Relaxed structures from a DFT study of Re on Hf's site in free-standing monolayer 1T-HfSe2

They can include metastable forms and reference structures, such as a clean host or a free molecule. Learned potentials proposed many of the starting structures, and made any amorphous part.

A slab (Hf35ReSe72, charge +2, net moment 1 μB), relaxed in r2SCAN+rVV10:
108
Lattice="22.5286 0 0 -11.2643 19.5103 0 0 0 19" pbc="T T F"
Se 1.795 1.033 7.949
Se 20.735 1.033 7.948
Se 5.608 1.073 7.937
Se 9.381 1.076 7.936
Se 13.149 1.075 7.936
Se 16.921 1.073 7.936
Se 0.001 4.313 7.94
Se 3.736 4.315 7.942
Se 7.502 4.329 7.937
Se 11.265 4.331 7.935
Se 15.028 4.329 7.936
Se 18.794 4.315 7.941
Se -1.872 7.576 7.947
Se 1.873 7.576 7.947
Se 5.625 7.58 7.945
Se 9.385 7.585 7.941
Se 13.144 7.585 7.941
Se 16.904 7.58 7.944
Se -3.753 10.834 7.948
Se 0.001 10.83 7.949
Se 3.754 10.833 7.947
Se 7.51 10.841 7.945
Se 11.265 10.842 7.941
Se 15.02 10.841 7.946
Se -5.636 14.092 7.944
Se -1.879 14.084 7.945
Se 1.88 14.084 7.944
Se 5.637 14.092 7.943
Se 9.393 14.109 7.942
Se 13.137 14.109 7.942
Se -7.526 17.346 7.936
Se -3.764 17.336 7.939
Se 0 17.335 7.938
Se 3.765 17.337 7.938
Se 7.528 17.345 7.935
Se 11.265 17.434 7.953
Re 0 -0.001 9.498
Hf 1.855 3.206 9.499
Hf 5.621 3.239 9.492
Hf 9.384 3.244 9.491
Hf 13.146 3.244 9.49
Hf 16.909 3.239 9.49
Hf 20.674 3.206 9.499
Hf -3.745 6.482 9.501
Hf 0.001 6.484 9.509
Hf 3.746 6.482 9.502
Hf 7.505 6.497 9.498
Hf 11.265 6.498 9.497
Hf 15.024 6.497 9.497
Hf -1.878 9.745 9.509
Hf 1.879 9.745 9.509
Hf 5.632 9.749 9.504
Hf 16.898 9.749 9.504
Hf 9.387 9.755 9.499
Hf 13.143 9.755 9.499
Hf -7.517 13.015 9.502
Hf -3.759 13.004 9.506
Hf 0.001 13.001 9.504
Hf 3.76 13.004 9.505
Hf 7.518 13.015 9.501
Hf 11.265 13.016 9.494
Hf -9.408 16.292 9.497
Hf -5.644 16.261 9.503
Hf -1.881 16.256 9.499
Hf 1.882 16.256 9.498
Hf 5.646 16.26 9.502
Hf 9.41 16.291 9.498
Hf -7.553 19.505 9.494
Hf -3.77 19.505 9.494
Hf 0.001 19.505 9.493
Hf 3.772 19.505 9.494
Hf 7.555 19.505 9.491
Se 0 2.068 11.047
Se 11.265 2.164 11.05
Se -9.469 18.471 11.042
Se 9.469 18.471 11.041
Se 3.739 2.151 11.058
Se 7.502 2.162 11.052
Se 15.028 2.162 11.051
Se 18.79 2.151 11.056
Se -1.871 5.388 11.059
Se 1.872 5.388 11.059
Se 5.628 5.405 11.057
Se 9.386 5.411 11.054
Se 13.144 5.411 11.053
Se 16.902 5.404 11.055
Se -3.755 8.657 11.061
Se 0.001 8.657 11.065
Se 3.756 8.657 11.062
Se 7.512 8.665 11.059
Se 11.265 8.668 11.057
Se 15.018 8.665 11.059
Se -5.639 11.923 11.061
Se -1.878 11.919 11.063
Se 1.88 11.919 11.063
Se 5.64 11.923 11.06
Se 9.392 11.927 11.058
Se 13.137 11.927 11.058
Se -7.527 15.189 11.057
Se -3.761 15.177 11.059
Se 0.001 15.174 11.057
Se 3.763 15.177 11.058
Se 7.528 15.189 11.056
Se 11.265 15.191 11.059
Se -5.656 18.43 11.053
Se -1.883 18.427 11.052
Se 1.885 18.426 11.051
Se 5.658 18.43 11.051

A slab (Hf35ReSe72, charge +1, net moment 2 μB), relaxed in r2SCAN+rVV10:
108
Lattice="22.5286 0 0 -11.2643 19.5103 0 0 0 19" pbc="T T F"
Se 5.609 1.077 7.941
Se 9.381 1.08 7.944
Se 13.148 1.08 7.944
Se 16.92 1.076 7.94
Se 0 4.318 7.937
Se 3.737 4.319 7.94
Se 7.503 4.332 7.94
Se 11.264 4.334 7.941
Se 15.025 4.332 7.938
Se 18.792 4.318 7.939
Se -1.873 7.581 7.944
Se 1.874 7.581 7.945
Se 5.626 7.584 7.944
Se 9.385 7.589 7.942
Se 13.143 7.588 7.94
Se 16.902 7.584 7.942
Se -3.753 10.84 7.947
Se 0 10.838 7.949
Se 3.754 10.84 7.947
Se 7.51 10.846 7.944
Se 11.264 10.847 7.94
Se 15.019 10.847 7.943
Se -5.636 14.098 7.946
Se 5.636 14.098 7.946
Se 9.393 14.115 7.941
Se 13.136 14.115 7.941
Se -3.762 17.343 7.946
Se 0 17.341 7.948
Se 3.763 17.342 7.946
Se -7.525 17.351 7.939
Se 7.525 17.351 7.938
Se 1.796 1.037 7.951
Se 20.732 1.036 7.95
Se -1.879 14.092 7.95
Se 1.879 14.092 7.95
Se 11.264 17.437 7.952
Re 0 0 9.493
Hf 3.711 0.001 9.496
Hf 7.494 0.001 9.5
Hf 11.264 0 9.501
Hf 15.035 0.001 9.499
Hf 18.817 0 9.496
Hf -1.854 3.212 9.496
Hf 1.855 3.214 9.497
Hf 5.62 3.245 9.491
Hf 9.383 3.249 9.497
Hf 13.146 3.249 9.496
Hf 16.909 3.246 9.489
Hf -3.746 6.488 9.496
Hf 0 6.489 9.502
Hf 3.747 6.489 9.498
Hf 7.506 6.502 9.497
Hf 11.265 6.504 9.497
Hf 15.023 6.502 9.495
Hf 1.877 9.75 9.505
Hf -5.632 9.755 9.499
Hf -1.878 9.75 9.505
Hf 5.632 9.755 9.501
Hf 9.388 9.76 9.497
Hf 13.142 9.761 9.496
Hf -7.517 13.021 9.5
Hf -3.759 13.009 9.506
Hf 0 13.006 9.508
Hf 3.759 13.008 9.506
Hf 7.518 13.02 9.499
Hf 11.264 13.022 9.493
Hf -9.41 16.296 9.497
Hf -5.645 16.266 9.504
Hf -1.882 16.261 9.507
Hf 1.88 16.261 9.506
Hf 5.642 16.265 9.504
Hf 9.406 16.297 9.498
Se 0 2.072 11.04
Se -9.47 18.475 11.04
Se 9.47 18.475 11.039
Se 3.738 2.159 11.055
Se 7.499 2.168 11.054
Se 11.265 2.17 11.055
Se 15.03 2.169 11.052
Se 18.79 2.159 11.054
Se -1.872 5.394 11.052
Se 1.871 5.395 11.054
Se 5.627 5.411 11.053
Se 9.385 5.419 11.054
Se 13.145 5.419 11.053
Se 16.902 5.411 11.051
Se -3.755 8.662 11.055
Se 0 8.661 11.059
Se 3.755 8.662 11.057
Se 7.511 8.67 11.056
Se 11.265 8.674 11.054
Se 15.018 8.67 11.054
Se -5.64 11.927 11.057
Se -1.88 11.921 11.062
Se 1.88 11.921 11.062
Se 5.64 11.927 11.057
Se 9.392 11.932 11.054
Se 13.137 11.931 11.054
Se -7.528 15.193 11.055
Se -3.763 15.179 11.061
Se 0 15.177 11.063
Se 3.763 15.179 11.061
Se 7.528 15.193 11.055
Se 11.265 15.194 11.056
Se -5.657 18.434 11.055
Se -1.885 18.431 11.057
Se 1.885 18.431 11.057
Se 5.657 18.434 11.054

A slab (Hf35ReSe72, charge +1, net moment 4 μB), relaxed in r2SCAN+rVV10:
108
Lattice="22.5286 0 0 -11.2643 19.5103 0 0 0 19" pbc="T T F"
Se 5.608 1.077 7.94
Se 9.381 1.08 7.943
Se 13.149 1.081 7.945
Se 16.921 1.077 7.944
Se -0.001 4.317 7.938
Se 3.736 4.319 7.939
Se 7.503 4.332 7.939
Se 11.265 4.335 7.942
Se 15.026 4.332 7.941
Se 18.792 4.319 7.942
Se -1.874 7.581 7.943
Se 1.873 7.581 7.943
Se 5.626 7.585 7.943
Se 9.386 7.59 7.943
Se 13.143 7.589 7.943
Se 16.902 7.584 7.943
Se -3.754 10.84 7.945
Se 0 10.838 7.947
Se 3.755 10.841 7.946
Se 7.51 10.847 7.946
Se 11.264 10.848 7.943
Se 15.018 10.847 7.945
Se -5.637 14.098 7.946
Se -1.879 14.092 7.948
Se 1.88 14.093 7.949
Se 5.637 14.099 7.948
Se 9.393 14.116 7.946
Se 13.135 14.115 7.944
Se -3.763 17.342 7.945
Se 0.001 17.341 7.947
Se 3.764 17.343 7.948
Se -7.526 17.351 7.94
Se 7.526 17.352 7.943
Se 1.795 1.036 7.952
Se 20.733 1.036 7.955
Se 11.263 17.436 7.956
Re 0 0 9.497
Hf 3.709 -0.001 9.496
Hf 7.493 0.001 9.498
Hf 11.264 0 9.501
Hf 15.035 0.001 9.502
Hf 18.818 0.002 9.501
Hf -1.857 3.216 9.499
Hf 1.852 3.215 9.496
Hf 5.617 3.243 9.49
Hf 9.381 3.25 9.495
Hf 13.144 3.249 9.498
Hf 16.906 3.247 9.493
Hf -3.747 6.49 9.497
Hf 0.001 6.492 9.502
Hf 3.747 6.489 9.497
Hf 7.505 6.5 9.496
Hf 11.264 6.504 9.499
Hf 15.023 6.503 9.498
Hf -5.632 9.756 9.5
Hf -1.878 9.751 9.502
Hf 1.879 9.751 9.503
Hf 5.632 9.755 9.501
Hf 9.386 9.759 9.5
Hf 13.142 9.761 9.499
Hf -7.517 13.021 9.501
Hf -3.759 13.01 9.504
Hf 0 13.007 9.505
Hf 3.76 13.01 9.506
Hf 7.518 13.021 9.502
Hf 11.263 13.02 9.496
Hf -9.409 16.294 9.5
Hf -5.643 16.266 9.505
Hf -1.881 16.262 9.504
Hf 1.882 16.262 9.507
Hf 5.645 16.267 9.508
Hf 9.408 16.298 9.503
Se 0 2.073 11.041
Se -9.469 18.475 11.042
Se 9.471 18.476 11.045
Se 3.738 2.159 11.054
Se 7.499 2.168 11.052
Se 11.264 2.17 11.055
Se 15.029 2.169 11.056
Se 18.791 2.16 11.058
Se -1.872 5.396 11.054
Se 1.871 5.395 11.053
Se 5.626 5.411 11.052
Se 9.384 5.418 11.054
Se 13.144 5.419 11.055
Se 16.902 5.412 11.054
Se -3.755 8.663 11.055
Se 0 8.662 11.058
Se 3.754 8.662 11.055
Se 7.51 8.67 11.056
Se 11.264 8.673 11.056
Se 15.019 8.671 11.056
Se -5.639 11.927 11.056
Se -1.88 11.921 11.059
Se 1.879 11.921 11.06
Se 5.639 11.927 11.058
Se 9.391 11.932 11.057
Se 13.137 11.931 11.056
Se -7.528 15.193 11.056
Se -3.763 15.179 11.059
Se -0.001 15.177 11.061
Se 3.762 15.179 11.062
Se 7.528 15.192 11.059
Se 11.265 15.194 11.06
Se -5.657 18.434 11.054
Se -1.885 18.431 11.056
Se 1.884 18.431 11.058
Se 5.657 18.435 11.058

A slab (Hf35ReSe72, net moment 3 μB), relaxed in r2SCAN+rVV10:
108
Lattice="22.5286 0 0 -11.2643 19.5103 0 0 0 19" pbc="T T F"
Se 5.61 1.077 7.941
Se 9.382 1.081 7.948
Se 13.148 1.081 7.949
Se 16.919 1.076 7.944
Se 0 4.319 7.937
Se 3.738 4.32 7.94
Se 7.505 4.333 7.943
Se 11.265 4.335 7.947
Se 15.024 4.333 7.944
Se 18.791 4.319 7.941
Se -1.874 7.581 7.945
Se 1.874 7.581 7.946
Se 5.628 7.585 7.948
Se 9.386 7.589 7.948
Se 13.143 7.589 7.948
Se 16.901 7.584 7.947
Se -3.754 10.84 7.949
Se 11.264 10.846 7.948
Se 15.018 10.846 7.949
Se -5.637 14.097 7.949
Se 9.393 14.113 7.947
Se 13.135 14.113 7.946
Se -7.525 17.35 7.94
Se -3.762 17.342 7.948
Se 7.524 17.35 7.943
Se 1.796 1.036 7.951
Se 20.732 1.036 7.953
Se 0 10.838 7.951
Se 3.755 10.84 7.951
Se 7.511 10.846 7.951
Se -1.879 14.092 7.952
Se 1.88 14.092 7.954
Se 5.637 14.097 7.952
Se 0.001 17.342 7.951
Se 3.763 17.343 7.951
Se 11.263 17.435 7.955
Re 0 -0.001 9.493
Hf 3.71 0 9.494
Hf 7.493 0.001 9.5
Hf 11.264 0 9.504
Hf 15.035 0.001 9.503
Hf 18.816 0.001 9.498
Hf -1.855 3.213 9.495
Hf 1.855 3.216 9.493
Hf 5.619 3.245 9.491
Hf 9.383 3.25 9.499
Hf 13.145 3.249 9.501
Hf 16.907 3.247 9.492
Hf -3.746 6.489 9.498
Hf 0 6.491 9.502
Hf 3.748 6.49 9.498
Hf 7.506 6.501 9.5
Hf 11.265 6.504 9.503
Hf 15.023 6.502 9.5
Hf -5.632 9.755 9.503
Hf -1.879 9.751 9.505
Hf 1.878 9.75 9.506
Hf 5.633 9.755 9.505
Hf 9.387 9.759 9.504
Hf 13.142 9.761 9.502
Hf -7.517 13.021 9.503
Hf -3.759 13.009 9.507
Hf 0 13.006 9.508
Hf 3.759 13.008 9.509
Hf 7.518 13.02 9.504
Hf 11.264 13.021 9.498
Hf -9.41 16.295 9.498
Hf -5.645 16.267 9.504
Hf -1.882 16.261 9.508
Hf 1.88 16.261 9.509
Hf 5.641 16.265 9.509
Hf 9.405 16.297 9.501
Se 0.001 2.072 11.035
Se -9.469 18.475 11.037
Se 9.47 18.476 11.039
Se 3.738 2.159 11.051
Se 7.498 2.168 11.053
Se 11.264 2.169 11.057
Se 15.03 2.169 11.055
Se 18.791 2.159 11.053
Se -1.871 5.394 11.051
Se 1.871 5.393 11.051
Se 5.626 5.411 11.053
Se 9.384 5.418 11.056
Se 13.145 5.418 11.057
Se 16.903 5.411 11.053
Se -3.754 8.662 11.055
Se 0 8.661 11.058
Se 3.754 8.661 11.056
Se 7.51 8.67 11.059
Se 11.265 8.673 11.059
Se 15.019 8.67 11.058
Se -5.639 11.927 11.058
Se -1.88 11.921 11.061
Se 1.879 11.92 11.062
Se 5.639 11.927 11.06
Se 9.392 11.932 11.059
Se 13.138 11.932 11.057
Se -7.528 15.194 11.055
Se -3.763 15.179 11.06
Se 0 15.177 11.063
Se 3.763 15.179 11.063
Se 7.529 15.193 11.058
Se 11.265 15.194 11.057
Se -5.659 18.434 11.053
Se -1.886 18.431 11.057
Se 1.884 18.431 11.059
Se 5.658 18.435 11.057

A slab (Hf35ReSe72, net moment 3 μB), relaxed in HSE06:
108
Lattice="22.623 0 0 -11.3115 19.5921 0 0 0 19" pbc="T T F"
Se 5.631 1.083 7.949
Se 9.417 1.086 7.945
Se 13.203 1.086 7.942
Se 16.992 1.082 7.942
Se 0.002 4.336 7.947
Se 3.753 4.336 7.948
Se 7.533 4.349 7.945
Se 18.872 4.336 7.944
Se 11.31 4.352 7.943
Se 15.088 4.35 7.941
Se -1.88 7.609 7.944
Se 1.881 7.609 7.944
Se 5.65 7.614 7.943
Se 9.424 7.619 7.941
Se 13.198 7.62 7.941
Se 16.974 7.615 7.942
Se -3.77 10.885 7.939
Se 0 10.881 7.938
Se 3.771 10.884 7.938
Se 7.542 10.891 7.94
Se 11.312 10.892 7.94
Se 15.081 10.893 7.942
Se -5.662 14.159 7.943
Se -1.888 14.153 7.937
Se 1.888 14.152 7.936
Se 5.662 14.159 7.939
Se 9.434 14.175 7.942
Se 13.191 14.176 7.945
Se -7.557 17.426 7.947
Se -3.781 17.418 7.945
Se -0.001 17.417 7.939
Se 3.781 17.418 7.94
Se 7.558 17.425 7.942
Se 1.8 1.039 7.969
Se 20.825 1.039 7.967
Se 11.312 17.516 7.967
Re 0.001 -0.001 9.502
Hf 3.729 0 9.507
Hf 7.525 0.001 9.502
Hf 11.311 0 9.497
Hf 15.098 0.001 9.497
Hf 18.893 0.001 9.501
Hf -1.864 3.228 9.505
Hf 1.863 3.231 9.507
Hf 5.644 3.259 9.5
Hf 9.422 3.263 9.499
Hf 13.199 3.263 9.496
Hf 16.977 3.261 9.493
Hf -3.762 6.517 9.498
Hf 0 6.519 9.507
Hf 3.763 6.518 9.501
Hf 7.537 6.529 9.498
Hf 11.312 6.531 9.498
Hf 15.086 6.53 9.496
Hf -5.655 9.796 9.496
Hf -1.886 9.792 9.496
Hf 1.885 9.792 9.496
Hf 5.656 9.797 9.495
Hf 9.426 9.8 9.495
Hf 13.198 9.801 9.496
Hf -7.547 13.075 9.499
Hf -3.774 13.064 9.495
Hf 0 13.062 9.491
Hf 3.774 13.063 9.493
Hf 7.55 13.074 9.494
Hf 11.311 13.074 9.494
Hf -5.667 16.334 9.505
Hf -1.889 16.329 9.497
Hf 1.888 16.33 9.494
Hf 5.665 16.333 9.501
Hf -9.448 16.361 9.505
Hf 9.444 16.363 9.503
Se 0 2.077 11.041
Se -1.885 11.973 11.049
Se 1.886 11.974 11.048
Se 5.661 11.979 11.048
Se 0.001 15.239 11.048
Se 1.892 18.505 11.05
Se -9.514 18.553 11.041
Se 9.512 18.553 11.038
Se 3.757 2.169 11.064
Se 7.534 2.176 11.058
Se 11.312 2.176 11.054
Se 15.09 2.176 11.052
Se 18.865 2.169 11.059
Se -1.88 5.421 11.058
Se 1.88 5.422 11.06
Se 5.651 5.438 11.057
Se 9.425 5.442 11.054
Se 13.199 5.441 11.053
Se 16.972 5.436 11.053
Se -3.769 8.702 11.051
Se 0 8.704 11.054
Se 3.77 8.704 11.052
Se 7.541 8.709 11.052
Se 11.311 8.711 11.052
Se 15.083 8.708 11.052
Se -5.66 11.977 11.051
Se 9.428 11.981 11.051
Se 13.194 11.98 11.053
Se -3.774 15.241 11.054
Se 3.776 15.241 11.05
Se -7.556 15.254 11.058
Se 7.556 15.254 11.054
Se 11.311 15.253 11.06
Se -5.678 18.508 11.06
Se -1.89 18.505 11.053
Se 5.677 18.509 11.054

A slab (Hf35ReSe72, charge -1, net moment 2 μB), relaxed in r2SCAN+rVV10:
108
Lattice="22.5286 0 0 -11.2643 19.5103 0 0 0 19" pbc="T T F"
Se 20.723 1.003 7.897
Se 13.145 1.08 7.944
Se 16.917 1.069 7.927
Se 11.269 4.335 7.947
Se 15.034 4.328 7.937
Se 18.82 4.297 7.949
Se 5.625 7.58 7.95
Se 9.389 7.591 7.945
Se 13.149 7.591 7.94
Se 16.916 7.581 7.949
Se 3.748 10.833 7.945
Se 7.508 10.845 7.94
Se 11.266 10.856 7.935
Se 15.024 10.86 7.949
Se 1.869 14.088 7.946
Se 5.628 14.094 7.936
Se 9.384 14.118 7.925
Se 13.133 14.151 7.948
Se -0.009 17.341 7.949
Se 3.754 17.339 7.939
Se 7.508 17.343 7.911
Se 11.23 17.45 7.904
Se 1.794 1.038 7.968
Se 5.602 1.079 7.964
Se 9.377 1.082 7.954
Se 0.017 4.292 7.951
Se 3.735 4.313 7.962
Se 7.505 4.333 7.951
Se -1.861 7.566 7.953
Se 1.868 7.567 7.958
Se -3.752 10.841 7.952
Se -0.008 10.829 7.954
Se -5.642 14.116 7.954
Se -1.891 14.091 7.955
Se -3.777 17.345 7.961
Se -7.538 17.38 7.952
Re -0.005 0.007 9.501
Hf 3.683 0.007 9.531
Hf 7.482 0 9.511
Hf 11.264 0 9.503
Hf 15.047 0.003 9.492
Hf -1.777 3.077 9.501
Hf 1.849 3.187 9.531
Hf 5.616 3.243 9.505
Hf 16.947 3.238 9.471
Hf 9.387 3.251 9.502
Hf 13.161 3.25 9.496
Hf -3.716 6.438 9.501
Hf -0.012 6.452 9.53
Hf 3.74 6.481 9.508
Hf 7.508 6.504 9.499
Hf 11.276 6.51 9.495
Hf 15.045 6.503 9.485
Hf -1.889 9.732 9.517
Hf 1.868 9.737 9.503
Hf -5.631 9.753 9.501
Hf 5.632 9.755 9.497
Hf 9.395 9.773 9.492
Hf 13.154 9.778 9.484
Hf -3.78 13.008 9.517
Hf -0.011 13.001 9.505
Hf 3.755 13.006 9.497
Hf 7.524 13.03 9.488
Hf -7.544 13.067 9.501
Hf 11.275 13.056 9.468
Hf -5.682 16.274 9.532
Hf -1.898 16.261 9.508
Hf 1.876 16.261 9.5
Hf 5.645 16.268 9.493
Hf 9.413 16.324 9.468
Hf 13.043 16.425 9.5
Hf 7.579 19.503 9.469
Se 18.803 2.131 11.05
Se 15.041 2.165 11.042
Se 13.154 5.421 11.047
Se 16.907 5.394 11.048
Se 11.27 8.682 11.045
Se 15.016 8.669 11.05
Se 5.639 11.93 11.045
Se 9.395 11.944 11.039
Se 13.124 11.944 11.047
Se 3.759 15.177 11.048
Se 7.528 15.198 11.035
Se 11.246 15.218 11.048
Se 1.887 18.428 11.049
Se 5.662 18.431 11.037
Se 9.467 18.474 11.032
Se 0.035 2.065 11.103
Se 3.756 2.169 11.088
Se 7.509 2.173 11.062
Se 11.272 2.171 11.054
Se -1.867 5.36 11.053
Se 1.881 5.395 11.073
Se 5.635 5.419 11.06
Se 9.393 5.425 11.053
Se -3.759 8.651 11.053
Se 0 8.655 11.063
Se 3.756 8.667 11.055
Se 7.515 8.679 11.05
Se -5.652 11.93 11.053
Se -1.885 11.919 11.061
Se 1.876 11.919 11.053
Se -7.557 15.213 11.052
Se -3.77 15.183 11.066
Se -0.004 15.175 11.055
Se -5.655 18.443 11.074
Se -1.882 18.431 11.059
Se -9.464 18.509 11.097

A slab (Hf35ReSe72, charge -2, net moment 1 μB), relaxed in r2SCAN+rVV10:
108
Lattice="22.5286 0 0 -11.2643 19.5103 0 0 0 19" pbc="T T F"
Se 20.653 1.05 7.765
Se 9.371 1.079 7.948
Se 13.146 1.075 7.941
Se 16.922 1.067 7.921
Se 7.495 4.334 7.942
Se 11.264 4.334 7.937
Se 15.033 4.33 7.922
Se 18.834 4.294 7.936
Se 9.381 7.595 7.941
Se 13.147 7.594 7.935
Se 16.922 7.582 7.947
Se 11.263 10.86 7.938
Se 9.384 14.133 7.946
Se 7.521 17.35 7.931
Se 1.765 1.06 7.955
Se 5.582 1.076 7.954
Se 0.008 4.304 7.952
Se 3.713 4.315 7.963
Se -1.855 7.567 7.968
Se 1.857 7.57 7.975
Se 5.614 7.587 7.956
Se -3.747 10.841 7.963
Se -0.006 10.833 7.972
Se 3.743 10.841 7.963
Se 7.502 10.859 7.954
Se 15.024 10.863 7.951
Se -5.641 14.114 7.964
Se -1.887 14.094 7.968
Se 1.873 14.094 7.966
Se 5.629 14.107 7.96
Se 13.129 14.157 7.954
Se -3.778 17.344 7.962
Se -0.005 17.339 7.957
Se 3.765 17.338 7.951
Se -7.542 17.371 7.959
Se 11.229 17.544 7.978
Hf 16.979 3.222 9.442
Hf 3.624 0.019 9.533
Hf 7.465 0.012 9.504
Hf 11.277 0.008 9.502
Hf 15.095 0.007 9.496
Hf 18.956 0.038 9.474
Re 22.359 0.268 9.509
Hf -1.718 2.977 9.502
Hf 1.76 3.129 9.532
Hf 5.574 3.238 9.486
Hf 9.373 3.248 9.488
Hf 13.172 3.241 9.48
Hf -3.694 6.397 9.503
Hf 3.713 6.446 9.515
Hf 7.49 6.498 9.489
Hf 11.272 6.501 9.483
Hf 15.053 6.488 9.473
Hf -5.62 9.732 9.502
Hf -1.884 9.721 9.532
Hf 1.871 9.727 9.525
Hf 5.62 9.748 9.506
Hf 9.384 9.773 9.489
Hf 13.148 9.771 9.482
Hf -7.534 13.048 9.505
Hf -3.774 13.012 9.525
Hf -0.004 13.001 9.522
Hf 3.764 13.018 9.52
Hf 7.52 13.049 9.507
Hf 11.26 13.061 9.478
Hf -5.682 16.291 9.535
Hf -1.895 16.272 9.52
Hf 1.888 16.275 9.519
Hf 5.668 16.303 9.526
Hf 9.428 16.371 9.48
Hf 13.057 16.396 9.509
Hf -0.018 6.425 9.562
Se 11.27 2.179 11.044
Se 15.047 2.178 11.032
Se 9.387 5.424 11.041
Se 13.151 5.42 11.033
Se 16.903 5.389 11.036
Se 11.266 8.678 11.039
Se 15.014 8.664 11.042
Se 9.396 11.941 11.048
Se 13.126 11.939 11.046
Se 5.674 18.452 11.046
Se -9.551 18.555 11.037
Se 18.799 2.145 11.054
Se 3.74 2.164 11.08
Se 7.497 2.178 11.05
Se -1.871 5.346 11.068
Se 1.878 5.392 11.088
Se 5.631 5.411 11.059
Se -3.764 8.646 11.057
Se -0.004 8.657 11.083
Se 3.759 8.665 11.067
Se 7.515 8.673 11.051
Se -5.656 11.93 11.056
Se -1.887 11.922 11.071
Se 1.877 11.923 11.069
Se 5.642 11.933 11.061
Se -7.561 15.216 11.059
Se -3.773 15.186 11.071
Se -0.005 15.183 11.066
Se 3.762 15.186 11.067
Se 7.539 15.21 11.058
Se 11.253 15.211 11.056
Se -1.891 18.443 11.055
Se 1.886 18.442 11.052
Se -5.671 18.45 11.065
Se 9.46 18.499 11.063
Se 0.031 2.144 11.235

A slab (Hf35ReSe72, charge -2, net moment 1 μB), relaxed in r2SCAN+rVV10:
108
Lattice="22.5286 0 0 -11.2643 19.5103 0 0 0 19" pbc="T T F"
Se 20.696 1.089 7.774
Se 1.685 0.987 7.927
Se 5.574 1.057 7.904
Se 9.37 1.065 7.911
Se 13.16 1.063 7.914
Se 16.964 1.054 7.913
Se -0.012 4.321 7.889
Se 3.707 4.308 7.903
Se 7.487 4.323 7.896
Se 11.259 4.325 7.896
Se 15.028 4.325 7.889
Se 18.794 4.323 7.885
Se -1.871 7.583 7.91
Se 1.862 7.582 7.918
Se 5.607 7.582 7.914
Se 9.374 7.586 7.898
Se 13.14 7.586 7.897
Se 16.901 7.586 7.9
Se -3.752 10.843 7.915
Se 0.001 10.842 7.928
Se 11.258 10.85 7.896
Se 15.016 10.848 7.902
Se 3.749 10.851 7.928
Se 7.499 10.859 7.917
Se -5.638 14.102 7.915
Se -1.877 14.094 7.929
Se 1.887 14.099 7.939
Se 5.641 14.124 7.942
Se 9.389 14.149 7.921
Se 13.131 14.125 7.899
Se -7.536 17.341 7.901
Se -3.77 17.334 7.919
Se 0.009 17.332 7.927
Se 3.79 17.334 7.94
Se 7.544 17.358 7.925
Se 11.257 17.417 7.87
Hf 1.786 3.131 9.431
Hf 20.685 3.128 9.449
Hf 5.574 3.223 9.431
Hf 9.371 3.237 9.442
Hf 13.163 3.228 9.438
Hf 16.946 3.197 9.416
Hf 7.487 6.496 9.444
Hf 11.263 6.499 9.442
Hf 15.034 6.485 9.445
Hf 9.376 9.778 9.444
Hf 13.132 9.771 9.447
Hf 11.24 13.068 9.433
Re 10.958 19.426 9.445
Hf -7.664 19.5 9.444
Hf -0.01 6.453 9.481
Hf 3.723 6.467 9.464
Hf 18.792 6.453 9.453
Hf -1.88 9.739 9.477
Hf 1.88 9.744 9.484
Hf 16.893 9.747 9.46
Hf 5.636 9.775 9.467
Hf -3.768 13.013 9.477
Hf 0.01 13.013 9.488
Hf 3.787 13.03 9.496
Hf 14.988 13.035 9.456
Hf 7.552 13.094 9.476
Hf -5.676 16.28 9.483
Hf -1.884 16.269 9.485
Hf 1.914 16.279 9.499
Hf 5.713 16.316 9.537
Hf 13.072 16.342 9.475
Hf 9.476 16.472 9.504
Hf -3.8 19.508 9.461
Hf 0.027 19.507 9.466
Hf 3.876 19.506 9.474
Hf 7.814 19.505 9.487
Se -0.054 2.03 10.996
Se 3.707 2.144 11.003
Se 7.481 2.169 11.002
Se 11.263 2.175 11.005
Se 15.042 2.18 11.007
Se 18.802 2.167 11.024
Se -1.883 5.382 11.007
Se 1.856 5.361 11.008
Se 5.617 5.395 11.004
Se 9.376 5.412 10.997
Se 13.139 5.412 10.996
Se 16.898 5.399 10.995
Se -3.764 8.658 11.011
Se -0.006 8.656 11.026
Se 3.753 8.65 11.02
Se 7.512 8.663 11.009
Se 11.258 8.669 10.998
Se 15.01 8.664 11.002
Se -5.651 11.925 11.011
Se -1.885 11.921 11.026
Se 1.881 11.92 11.035
Se 5.648 11.922 11.03
Se 9.402 11.93 11.015
Se 13.128 11.929 11.002
Se -7.542 15.189 11.015
Se -3.771 15.181 11.027
Se -0.002 15.182 11.036
Se 11.275 15.189 11.034
Se -5.696 18.444 11.009
Se -1.897 18.44 11.017
Se 1.892 18.446 11.026
Se -9.572 18.479 10.981
Se 5.69 18.457 11.048
Se 3.769 15.184 11.052
Se 7.547 15.193 11.055
Se 9.399 18.412 11.226
